Relaxed structures: LuNbN2

In LuNbN2, every Nb atom was replaced by V or Ta. Each began in the structure of LuNbN2, and the atoms and the lattice relaxed within its symmetry.

LuNbN2 (P63/mmc), relaxed in TM (VASP):
{"group": "P6_3/mmc", "cell": {"a": 3.139, "c": 10.877}, "sites": [["Lu", "2a", 0, 0, 0], ["N", "4f", "1/3", "2/3", 0.6291], ["Nb", "2c", "1/3", "2/3", 0.25]]}

LuNbN2 (P63/mmc), relaxed in HSE06 (our DFT code):
{"group": "P6_3/mmc", "cell": {"a": 3.136, "c": 10.859}, "sites": [["Lu", "2a", 0, 0, 0], ["N", "4f", "1/3", "2/3", 0.6294], ["Nb", "2c", "1/3", "2/3", 0.25]]}

LuNbN2 (P63/mmc), relaxed in HISS (our DFT code):
{"group": "P6_3/mmc", "cell": {"a": 3.127, "c": 10.843}, "sites": [["Lu", "2a", 0, 0, 0], ["N", "4f", "1/3", "2/3", 0.6292], ["Nb", "2c", "1/3", "2/3", 0.25]]}

LuVN2 (P63/mmc), relaxed in r2SCAN (our DFT code):
{"group": "P6_3/mmc", "cell": {"a": 3.05, "c": 10.502}, "sites": [["Lu", "2a", 0, 0, 0], ["N", "4f", "1/3", "2/3", 0.6347], ["V", "2c", "1/3", "2/3", 0.25]]}

LuVN2 (P63/mmc), relaxed in TM (VASP):
{"group": "P6_3/mmc", "cell": {"a": 3.055, "c": 10.515}, "sites": [["Lu", "2a", 0, 0, 0], ["N", "4f", "1/3", "2/3", 0.6353], ["V", "2c", "1/3", "2/3", 0.25]]}

LuVN2 (P63/mmc), relaxed in HSE06 (our DFT code):
{"group": "P6_3/mmc", "cell": {"a": 3.04, "c": 10.485}, "sites": [["Lu", "2a", 0, 0, 0], ["N", "4f", "1/3", "2/3", 0.636], ["V", "2c", "1/3", "2/3", 0.25]]}

LuVN2 (P63/mmc), relaxed in HISS (our DFT code):
{"group": "P6_3/mmc", "cell": {"a": 3.043, "c": 10.432}, "sites": [["Lu", "2a", 0, 0, 0], ["N", "4f", "1/3", "2/3", 0.6359], ["V", "2c", "1/3", "2/3", 0.25]]}

LuTaN2 (P63/mmc), relaxed in HISS (our DFT code):
{"group": "P6_3/mmc", "cell": {"a": 3.119, "c": 10.855}, "sites": [["Lu", "2a", 0, 0, 0], ["N", "4f", "1/3", "2/3", 0.6294], ["Ta", "2c", "1/3", "2/3", 0.25]]}

LuVN2 (P63/mmc), held on the lattice of LuNbN2, relaxed in TM (VASP):
{"group": "P6_3/mmc", "cell": {"a": 3.139, "c": 10.878}, "sites": [["Lu", "2a", 0, 0, 0], ["N", "4f", "1/3", "2/3", 0.6348], ["V", "2c", "1/3", "2/3", 0.25]]}

LuVN2 (P63/mmc), held on the lattice of LuNbN2, relaxed in HSE06 (our DFT code):
{"group": "P6_3/mmc", "cell": {"a": 3.136, "c": 10.859}, "sites": [["Lu", "2a", 0, 0, 0], ["N", "4f", "1/3", "2/3", 0.6354], ["V", "2c", "1/3", "2/3", 0.25]]}

LuVN2 (P63/mmc), held on the lattice of LuNbN2, relaxed in HISS (our DFT code):
{"group": "P6_3/mmc", "cell": {"a": 3.127, "c": 10.843}, "sites": [["Lu", "2a", 0, 0, 0], ["N", "4f", "1/3", "2/3", 0.6355], ["V", "2c", "1/3", "2/3", 0.25]]}
